Relaxed structures from a DFT study of one added water molecule (whole or as two hydroxyls) in amorphous In-Ga-Zn oxide (In:Ga:Zn = 10:1:1)

They can include metastable forms and reference structures, such as a clean host or a free molecule. Learned potentials proposed many of the starting structures, and made any amorphous part.

A periodic cell (Ga6H2In60O106Zn6), relaxed in r2SCAN:
180
Lattice="13.3499 0 0 0 13.3499 0 0 0 13.3499" pbc="T T T"
O 7.331 3.591 0.037
O 3.648 3.529 0.107
O 10.762 8.289 0.092
In 10.398 12.763 0.275
O 11.573 10.929 0.396
Zn 0.603 0.495 0.559
In 7.619 1.438 0.576
O 9.498 5.584 0.609
O 7.376 7.59 0.631
O 0.371 4.098 0.72
O 6.125 9.948 0.655
In 4.037 1.49 0.881
H 6.916 6.734 0.856
In 12.201 2.657 1.023
In 2.24 4.998 0.97
O 0.747 9.135 0.979
O 3.971 12.639 1.034
O 1.401 12.18 1.139
O 5.866 5.516 1.362
In 12.772 7.428 1.419
Zn 13.312 10.935 1.432
O 4.214 7.913 1.662
O 8.686 10.386 1.704
In 5.658 11.668 1.742
In 10.406 9.437 1.8
O 7.199 13.118 1.828
O 5.46 2.418 2.191
O 1.253 6.697 2.216
In 2.374 8.597 2.182
O 13.237 1.297 2.289
In 6.974 4.1 2.321
Ga 9.703 6.062 2.324
O 10.178 13.09 2.282
In 7.255 8.918 2.363
O 8.033 2.282 2.588
O 11.057 3.32 2.585
O 2.876 1.566 2.658
O 11.534 6.163 2.68
O 3.255 4.96 2.847
O 9.222 7.774 2.889
In 2.788 12.533 2.926
In 4.846 6.426 3.019
O 12.02 8.874 2.977
In 8.595 11.955 3.123
O 12.749 11.76 3.153
O 2.872 10.363 3.266
O 8.65 5.016 3.445
O 6.687 10.704 3.431
In 11.822 0.249 3.501
In 6.441 0.995 3.499
O 4.898 12.768 3.537
In 4.07 3.141 3.656
O 0.783 3.916 3.7
O 6.435 7.526 3.734
In 9.562 2.779 3.908
In 12.216 4.518 3.896
In 1.248 1.9 3.961
O 5.659 4.613 4.062
In 1.727 5.833 4.132
O 3.089 7.679 4.173
Zn 11.601 7.376 4.339
In 11.871 10.489 4.477
O 9.854 10.895 4.5
O 7.654 13.061 4.744
O 10.364 1.021 4.808
In 8.146 6.824 4.769
Ga 3.263 9.411 4.814
O 2.074 13.294 4.774
O 5.411 1.991 5.041
O 13.073 6.193 5
O 13.012 1.187 5.173
In 5.901 11.758 5.154
O 2.807 2.635 5.348
O 10.977 3.749 5.405
O 8.237 2.853 5.568
O 10.102 6.537 5.665
O 8.036 8.712 5.656
In 6.363 3.696 5.835
O 11.875 8.747 5.804
O 4.745 9.998 5.766
Zn 3.906 1.027 5.968
O 2.235 5.521 6.107
H 4.027 7.103 6.076
O 12.841 11.316 6.118
O 2.17 9.94 6.189
In 8.974 0.569 6.272
In 0.686 12.963 6.307
O 7.428 5.498 6.392
In 9.059 10.444 6.379
O 4.559 12.676 6.486
In 11.882 2.193 6.695
In 9.377 4.323 6.67
In 6.285 8.914 6.681
In 0.265 9.501 6.825
O 4.502 7.436 6.859
Ga 10.728 7.713 6.938
O 7.035 10.952 6.911
In 0.294 5.776 7.004
In 2.912 3.807 7.093
O 9.929 12.131 7.331
O 13.197 3.734 7.441
O 5.008 4.255 7.398
In 3.519 11.104 7.386
O 9.955 2.178 7.556
O 7.522 0.492 7.701
O 0.988 7.686 7.681
O 12.728 0.513 7.816
O 9.844 9.056 7.799
O 3.806 1.908 7.904
In 5.926 6.062 7.953
O 1.893 12.384 8.046
O 11.879 6.792 8.058
O 6.762 7.979 8.449
O 9.461 5.101 8.55
In 2.894 7.789 8.514
O 12.971 10.001 8.715
In 6.749 12.189 8.65
O 7.234 3.115 8.841
O 2.118 4.811 8.761
In 11.356 12.088 8.843
O 2.908 9.828 9.081
O 4.71 11.892 9.093
In 3.248 0.243 9.18
In 8.611 1.542 9.193
In 5.218 2.914 9.197
Ga 0.071 0.8 9.547
In 0.453 3.732 9.482
O 4.347 6.73 9.493
In 13.086 7.994 9.61
In 9.285 9.335 9.745
O 1.708 1.606 9.817
Ga 8.241 4.451 9.807
O 6.772 5.513 9.822
In 10.769 6.026 9.824
O 7.841 10.904 9.944
In 1.055 10.995 9.927
O 10.195 0.303 10.039
O 12.452 2.251 10.121
O 12.961 12.509 10.178
O 12.632 5.365 10.281
O 1.645 7.353 10.319
O 7.279 0.249 10.379
O 4.489 1.256 10.544
In 6.345 7.455 10.483
O 11.053 8.048 10.458
O 10.592 10.833 10.479
O 9.188 3.026 10.709
In 2.967 5.623 10.724
In 4.121 10.592 10.814
Zn 8.993 12.337 10.816
O 4.365 3.944 10.864
O 2.545 12.035 11.011
O 9.224 5.638 11.251
O 5.629 9.228 11.267
O 0.19 9.511 11.298
In 10.963 1.739 11.449
O 1.469 4.088 11.355
O 8.209 8.535 11.357
Ga 5.794 0.253 11.462
In 2.828 2.497 11.571
O 5.499 11.864 11.91
In 11.577 9.691 11.986
In 7.166 10.499 12.146
O 5.482 6.543 12.155
In 13.058 4.939 12.28
In 1.525 8.168 12.353
O 3.18 9.451 12.473
O 11.371 3.579 12.625
O 8.733 11.876 12.642
In 9.275 3.951 12.67
In 9.076 7.22 12.715
In 5.42 4.579 12.824
O 2.691 6.348 12.771
O 13.144 6.926 12.812
Zn 2.669 12.297 12.939
O 2.294 1.039 12.962
O 5.784 1.263 12.977
O 12.124 0.785 13.117
O 9.501 1.423 13.075
In 4.873 8.309 13.124

A periodic cell (Ga6H2In60O106Zn6), relaxed in HSE06:
180
Lattice="13.3499 0 0 0 13.3499 0 0 0 13.3499" pbc="T T T"
O 7.348 3.597 0.032
O 10.739 8.326 0.039
O 3.66 3.528 0.104
In 10.376 12.74 0.289
O 11.582 10.932 0.382
Zn 0.6 0.511 0.587
In 7.626 1.47 0.6
O 9.515 5.621 0.581
O 7.404 7.617 0.609
O 6.118 9.968 0.647
O 0.367 4.075 0.718
H 6.945 6.771 0.834
In 4.046 1.496 0.898
In 2.234 4.979 0.961
O 0.761 9.114 0.997
O 3.978 12.641 1.049
In 12.179 2.659 1.054
O 1.4 12.189 1.145
O 5.887 5.512 1.353
In 12.798 7.415 1.446
Zn 13.319 10.933 1.438
O 4.17 7.873 1.609
In 5.684 11.703 1.736
In 10.424 9.442 1.757
O 8.719 10.404 1.759
O 7.218 13.144 1.843
O 5.471 2.421 2.204
O 1.257 6.681 2.236
In 2.375 8.583 2.201
O 13.226 1.311 2.314
In 6.977 4.113 2.338
Ga 9.706 6.083 2.303
In 7.258 8.962 2.32
O 10.18 13.081 2.284
O 8.034 2.314 2.626
O 11.043 3.308 2.623
O 2.887 1.596 2.666
O 11.536 6.154 2.685
O 3.252 4.948 2.832
O 9.232 7.793 2.872
In 2.8 12.517 2.927
In 4.839 6.427 2.977
O 12.008 8.876 2.964
O 12.682 11.748 3.139
In 8.612 11.973 3.153
O 2.875 10.345 3.271
O 8.628 5.081 3.429
O 6.688 10.734 3.41
In 11.819 0.253 3.502
In 6.45 1.001 3.509
O 4.909 12.786 3.535
O 6.412 7.568 3.644
In 4.077 3.139 3.661
O 0.781 3.89 3.738
In 12.221 4.497 3.904
In 1.255 1.875 3.981
In 9.561 2.763 3.966
O 5.643 4.638 4.045
In 1.733 5.801 4.127
O 3.095 7.672 4.16
Zn 11.638 7.377 4.325
In 11.851 10.491 4.485
O 9.851 10.926 4.559
In 8.101 6.903 4.691
O 1.96 13.254 4.69
O 10.326 0.987 4.779
Ga 3.278 9.398 4.815
O 7.656 13.069 4.758
O 5.478 2.048 5.048
O 13.076 6.171 5.002
In 5.91 11.76 5.141
O 12.986 1.203 5.202
O 2.848 2.602 5.368
O 10.989 3.764 5.43
O 8.299 3.057 5.625
O 7.984 8.735 5.636
O 10.064 6.573 5.674
In 6.392 3.78 5.818
O 11.889 8.739 5.8
O 4.754 10.009 5.752
Zn 4.045 1.091 6.05
O 2.23 5.479 6.092
H 3.953 7.098 6.099
O 12.896 11.277 6.081
O 2.203 9.907 6.206
In 9.048 0.438 6.316
In 0.667 12.964 6.304
O 7.367 5.641 6.353
In 9.037 10.409 6.395
O 4.551 12.67 6.446
In 9.391 4.622 6.531
In 11.864 2.203 6.73
In 6.26 8.933 6.688
In 0.298 9.481 6.814
O 4.436 7.451 6.862
Ga 10.761 7.731 6.943
O 7.03 10.954 6.912
In 0.311 5.75 6.997
In 2.94 3.801 7.092
O 5.026 4.26 7.393
In 3.511 11.125 7.373
O 9.959 12.053 7.353
O 13.147 3.748 7.477
O 10.001 1.915 7.568
O 7.548 0.446 7.707
O 1.003 7.65 7.66
O 12.748 0.505 7.838
O 9.788 9.002 7.796
O 3.838 1.917 7.94
In 5.867 6.097 7.944
O 11.884 6.777 8.05
O 1.919 12.417 8.018
O 6.66 8.011 8.448
O 9.508 5.023 8.518
In 2.881 7.813 8.533
O 13.052 9.943 8.712
In 6.748 12.178 8.658
O 2.1 4.747 8.755
O 7.216 3.081 8.903
In 11.318 12.183 8.898
O 2.919 9.839 9.08
O 4.707 11.9 9.073
In 3.257 0.24 9.196
In 8.619 1.534 9.179
In 5.214 2.927 9.225
In 0.418 3.72 9.496
O 4.305 6.712 9.498
Ga 0.097 0.784 9.563
In 13.082 7.99 9.599
In 9.311 9.358 9.747
O 1.728 1.583 9.838
Ga 8.244 4.438 9.762
O 6.806 5.547 9.756
In 10.764 6.02 9.799
O 7.852 10.906 9.934
In 1.057 10.971 9.945
O 10.181 0.299 10.098
O 12.471 2.213 10.171
O 12.979 12.487 10.171
O 12.587 5.316 10.312
O 1.61 7.332 10.31
O 7.279 0.246 10.386
O 11.064 8.036 10.427
In 6.345 7.452 10.476
O 10.623 10.824 10.459
O 4.489 1.257 10.563
O 9.201 3.034 10.707
In 2.928 5.596 10.701
In 4.12 10.59 10.803
O 4.355 3.948 10.872
Zn 8.941 12.361 10.853
O 2.543 12.014 11.014
O 9.22 5.657 11.217
O 8.204 8.519 11.306
O 5.627 9.226 11.261
O 0.19 9.497 11.314
O 1.448 4.068 11.353
Ga 5.798 0.26 11.474
In 10.954 1.743 11.484
In 2.824 2.496 11.579
O 5.502 11.86 11.88
In 11.586 9.713 11.972
In 7.152 10.487 12.122
O 5.511 6.552 12.159
In 13.04 4.92 12.297
In 1.513 8.136 12.351
O 3.173 9.4 12.418
In 9.26 4.007 12.633
O 8.766 11.759 12.641
O 11.334 3.573 12.666
O 2.662 6.305 12.745
In 9.081 7.241 12.679
In 5.411 4.599 12.836
O 13.142 6.897 12.852
Zn 2.663 12.327 12.945
O 2.307 1.052 12.979
O 5.797 1.24 13.006
O 9.465 1.314 13.044
In 4.863 8.317 13.104
O 12.111 0.806 13.154

A periodic cell (Ga6H2In60O106Zn6), relaxed in r2SCAN:
180
Lattice="13.3499 0 0 0 13.3499 0 0 0 13.3499" pbc="T T T"
O 11.05 8.455 0.012
O 3.486 3.466 0.101
In 10.434 12.714 0.34
O 9.671 5.876 0.401
O 11.686 11.024 0.402
O 7.908 3.498 0.468
Zn 0.632 0.459 0.606
In 7.777 1.389 0.721
O 0.316 4.065 0.718
O 6.275 9.779 0.724
In 4.051 1.487 0.875
In 2.136 4.981 1.013
O 0.786 9.123 0.99
O 4.029 12.611 1.048
In 12.216 2.605 1.068
O 1.467 12.161 1.209
O 5.682 5.349 1.36
In 12.767 7.444 1.398
Zn 0.032 10.918 1.463
O 4.154 7.899 1.638
In 10.438 9.497 1.713
In 5.704 11.623 1.725
O 8.739 10.495 1.752
O 7.218 13.072 1.853
O 5.446 2.374 2.208
Ga 9.666 6.123 2.192
O 1.222 6.675 2.233
O 13.26 1.262 2.333
In 6.941 4.079 2.335
In 2.352 8.591 2.272
O 10.162 13.223 2.321
O 9.159 7.869 2.533
In 7.334 8.996 2.512
O 11.027 3.293 2.586
O 11.488 6.176 2.639
O 2.878 1.508 2.671
O 7.969 2.195 2.773
O 3.201 4.916 2.861
O 12.008 8.88 2.941
In 4.814 6.396 2.986
In 2.83 12.505 2.981
O 12.717 11.755 3.131
In 8.642 12.016 3.178
O 8.634 5.088 3.33
O 2.848 10.324 3.416
In 11.839 0.241 3.545
O 6.701 10.736 3.454
In 6.391 0.961 3.553
O 6.501 7.431 3.585
O 4.914 12.72 3.562
In 4.056 3.124 3.652
O 0.711 3.896 3.689
In 9.558 2.732 3.933
In 12.15 4.538 3.901
In 1.254 1.901 3.969
O 5.643 4.593 4.08
O 3.101 7.623 4.131
In 1.709 5.795 4.153
Zn 11.639 7.375 4.29
In 11.926 10.461 4.478
O 9.905 10.873 4.476
In 8.083 6.747 4.8
O 7.656 13.037 4.791
O 10.414 1.018 4.91
Ga 3.377 9.278 4.901
O 2.153 13.291 4.855
O 13.057 6.161 5.017
O 5.347 1.961 5.073
O 13.049 1.144 5.193
In 5.91 11.739 5.198
O 2.777 2.636 5.345
O 10.883 3.749 5.395
O 10.104 6.679 5.492
O 8.162 2.777 5.573
O 7.965 8.705 5.595
O 11.978 8.735 5.766
O 4.815 10.013 5.79
In 6.297 3.664 5.858
Zn 3.845 0.982 5.981
O 2.218 5.477 6.108
O 13.033 11.235 6.053
In 8.948 0.528 6.315
In 9.061 10.423 6.318
O 7.403 5.457 6.397
O 2.344 9.629 6.4
In 0.725 12.959 6.35
O 4.604 12.675 6.556
In 11.823 2.111 6.653
In 9.287 4.119 6.733
Ga 10.755 7.74 6.839
In 0.336 9.416 6.838
In 6.352 8.927 6.857
In 0.317 5.716 7.042
O 4.76 7.578 6.997
O 7.08 10.956 6.957
In 2.903 3.779 7.097
O 9.95 12.118 7.241
O 13.012 3.694 7.436
O 4.969 4.239 7.427
In 3.558 11.097 7.421
O 9.922 2.135 7.589
O 9.92 9.091 7.721
O 12.694 0.43 7.826
O 7.508 0.497 7.751
O 1.001 7.613 7.77
O 3.757 1.896 7.944
In 5.868 6.082 7.932
O 11.858 6.79 7.988
O 1.916 12.354 8.075
In 3.022 7.881 8.281
O 9.311 5.037 8.507
O 1.873 4.793 8.649
O 7.183 8.158 8.675
O 12.983 9.956 8.7
In 6.734 12.206 8.678
In 11.334 12.018 8.782
O 7.183 3.076 8.883
O 2.932 9.836 9.138
In 3.244 0.246 9.249
O 4.715 11.92 9.154
In 8.584 1.521 9.265
In 5.163 2.943 9.266
In 0.304 3.629 9.449
O 4.265 6.785 9.546
Ga 0.014 0.703 9.579
In 10.743 5.92 9.602
In 13.029 7.983 9.637
In 9.005 9.229 9.576
O 1.638 1.539 9.843
O 6.677 5.537 9.757
Ga 8.123 4.424 9.852
In 1.088 10.955 9.905
O 10.182 0.237 10.011
O 7.774 10.907 9.965
O 12.372 2.142 10.132
O 12.917 12.402 10.196
O 12.536 5.293 10.264
O 10.508 10.693 10.257
O 7.303 0.203 10.446
O 1.539 7.37 10.402
In 2.71 5.622 10.516
In 6.345 7.469 10.511
O 10.929 7.883 10.484
O 4.509 1.25 10.63
O 4.013 3.963 10.687
O 9.17 3.015 10.758
In 4.142 10.628 10.836
Zn 9.021 12.265 10.817
O 2.545 12.036 11.034
O 9.208 5.623 11.102
O 1.315 4.047 11.301
O 5.628 9.276 11.271
O 0.147 9.537 11.303
Ga 5.828 0.228 11.532
In 10.911 1.654 11.484
O 8.232 8.553 11.474
In 2.703 2.495 11.59
In 11.559 9.994 11.897
O 6.348 3.642 11.98
O 5.556 11.848 12.057
H 6.016 2.719 12.195
In 7.236 10.449 12.155
In 12.996 4.884 12.265
In 9.671 7.335 12.274
O 5.836 6.769 12.369
In 1.513 8.206 12.359
O 3.147 9.502 12.492
O 11.375 3.497 12.646
In 9.413 4.133 12.617
O 9.017 11.526 12.577
O 2.92 6.18 12.732
H 7.039 3.661 12.787
In 4.869 5 12.799
O 9.466 1.075 12.941
O 13.303 6.82 12.866
O 2.304 0.98 12.976
O 5.915 1.309 13.018
Zn 2.692 12.269 12.971
In 4.828 8.403 13.138
O 12.167 0.784 13.165

A periodic cell (Ga6H2In60O106Zn6), relaxed in HSE06:
180
Lattice="13.3499 0 0 0 13.3499 0 0 0 13.3499" pbc="T T T"
O 3.487 3.457 0.091
O 9.661 5.901 0.383
O 11.684 11.04 0.378
In 10.422 12.713 0.359
O 7.919 3.498 0.46
Zn 0.638 0.474 0.624
In 7.776 1.399 0.719
O 0.329 4.039 0.706
O 6.281 9.799 0.735
In 4.054 1.493 0.877
In 2.132 4.964 1.015
O 0.799 9.111 1.014
In 12.209 2.613 1.085
O 4.045 12.611 1.06
O 1.473 12.169 1.222
O 5.686 5.351 1.355
In 12.785 7.441 1.429
Zn 0.035 10.921 1.464
O 4.142 7.883 1.616
In 10.446 9.497 1.676
In 5.726 11.644 1.74
O 8.773 10.517 1.802
O 7.229 13.091 1.869
O 5.449 2.374 2.206
Ga 9.658 6.149 2.175
O 13.254 1.27 2.346
In 6.949 4.089 2.323
O 1.228 6.669 2.254
In 2.365 8.579 2.284
O 10.162 13.237 2.33
O 9.162 7.897 2.475
In 7.352 9.019 2.519
O 11.03 3.279 2.61
O 11.481 6.172 2.636
O 2.881 1.518 2.668
O 7.966 2.217 2.775
O 3.201 4.911 2.851
O 11.986 8.879 2.936
In 4.825 6.403 2.97
In 2.847 12.502 2.984
O 12.657 11.745 3.118
In 8.659 12.034 3.204
O 8.614 5.132 3.309
O 2.863 10.311 3.421
In 11.841 0.242 3.545
O 6.71 10.749 3.455
In 6.395 0.971 3.551
In 4.059 3.124 3.638
O 6.518 7.44 3.561
O 4.925 12.725 3.567
O 0.692 3.885 3.704
In 9.559 2.706 3.941
In 12.138 4.536 3.908
In 1.256 1.895 3.97
O 5.639 4.599 4.057
In 1.708 5.769 4.147
O 3.128 7.616 4.127
Zn 11.633 7.37 4.294
In 11.917 10.452 4.482
O 9.912 10.912 4.531
In 8.069 6.751 4.811
O 7.655 13.051 4.796
O 2.128 13.29 4.83
O 10.408 1.006 4.914
Ga 3.405 9.27 4.899
O 13.055 6.146 5.015
O 5.356 1.98 5.057
O 13.044 1.139 5.194
In 5.918 11.736 5.196
O 2.786 2.633 5.333
O 10.869 3.743 5.393
O 10.094 6.715 5.489
O 8.159 2.8 5.57
O 7.961 8.704 5.607
In 6.298 3.687 5.824
O 11.995 8.734 5.771
O 4.835 10.009 5.797
Zn 3.865 0.985 5.972
O 13.11 11.196 5.997
O 2.208 5.444 6.093
In 8.958 0.508 6.329
In 9.063 10.418 6.34
In 0.718 12.948 6.341
O 7.388 5.464 6.397
O 2.379 9.593 6.411
O 4.594 12.659 6.528
In 11.823 2.109 6.649
In 9.287 4.097 6.737
Ga 10.769 7.749 6.844
In 0.365 9.392 6.827
In 6.369 8.934 6.876
In 0.323 5.698 7.032
O 4.792 7.581 7.002
O 7.091 10.966 6.96
In 2.906 3.762 7.086
O 9.955 12.117 7.264
O 12.963 3.705 7.449
O 4.969 4.216 7.408
In 3.562 11.097 7.413
O 9.921 2.115 7.581
O 9.912 9.084 7.73
O 12.704 0.442 7.819
O 7.532 0.491 7.771
O 1.028 7.581 7.753
O 3.753 1.881 7.938
In 5.825 6.056 7.933
O 11.867 6.79 7.991
O 1.929 12.353 8.054
In 3.038 7.892 8.241
O 9.329 5.005 8.504
O 1.849 4.739 8.63
O 7.185 8.237 8.707
O 13.053 9.902 8.694
In 6.737 12.208 8.684
In 11.27 12.094 8.844
O 7.159 3.079 8.934
O 2.954 9.826 9.127
O 4.719 11.919 9.137
In 3.245 0.233 9.241
In 8.575 1.541 9.276
In 5.141 2.913 9.254
In 0.262 3.625 9.451
O 4.225 6.756 9.504
Ga 0.032 0.691 9.57
In 10.741 5.924 9.591
In 13.036 7.978 9.622
In 9.002 9.268 9.583
O 6.708 5.591 9.725
Ga 8.123 4.44 9.848
O 1.653 1.505 9.853
In 1.094 10.937 9.902
O 10.164 0.26 10.046
O 7.786 10.941 9.976
O 12.387 2.109 10.159
O 12.922 12.384 10.159
O 12.481 5.23 10.291
O 10.52 10.694 10.276
O 7.293 0.223 10.448
O 1.483 7.31 10.429
In 2.693 5.597 10.486
In 6.363 7.492 10.508
O 10.953 7.865 10.475
O 4.505 1.236 10.615
O 3.995 3.942 10.657
O 9.17 3.025 10.765
In 4.143 10.62 10.823
Zn 8.967 12.324 10.873
O 2.544 12.004 11.032
O 9.208 5.632 11.09
O 1.3 4.03 11.283
O 5.637 9.289 11.276
O 0.163 9.534 11.308
Ga 5.819 0.234 11.532
In 10.915 1.674 11.513
O 8.246 8.563 11.47
In 2.694 2.495 11.585
In 11.59 9.998 11.89
O 6.318 3.668 12.015
O 5.547 11.85 12.03
H 5.992 2.747 12.208
In 9.69 7.345 12.249
In 7.227 10.458 12.154
In 13.004 4.878 12.272
O 5.783 6.785 12.336
In 1.503 8.178 12.358
O 3.146 9.449 12.456
In 9.409 4.158 12.611
O 8.974 11.547 12.609
O 11.361 3.508 12.674
O 2.895 6.131 12.725
H 7.019 3.677 12.796
In 4.843 5.022 12.816
O 9.455 1.053 12.939
O 13.305 6.8 12.911
O 2.316 0.984 12.975
O 5.916 1.307 13.019
Zn 2.698 12.287 12.975
In 4.837 8.426 13.141
O 12.156 0.803 13.189
O 11.051 8.477 13.329
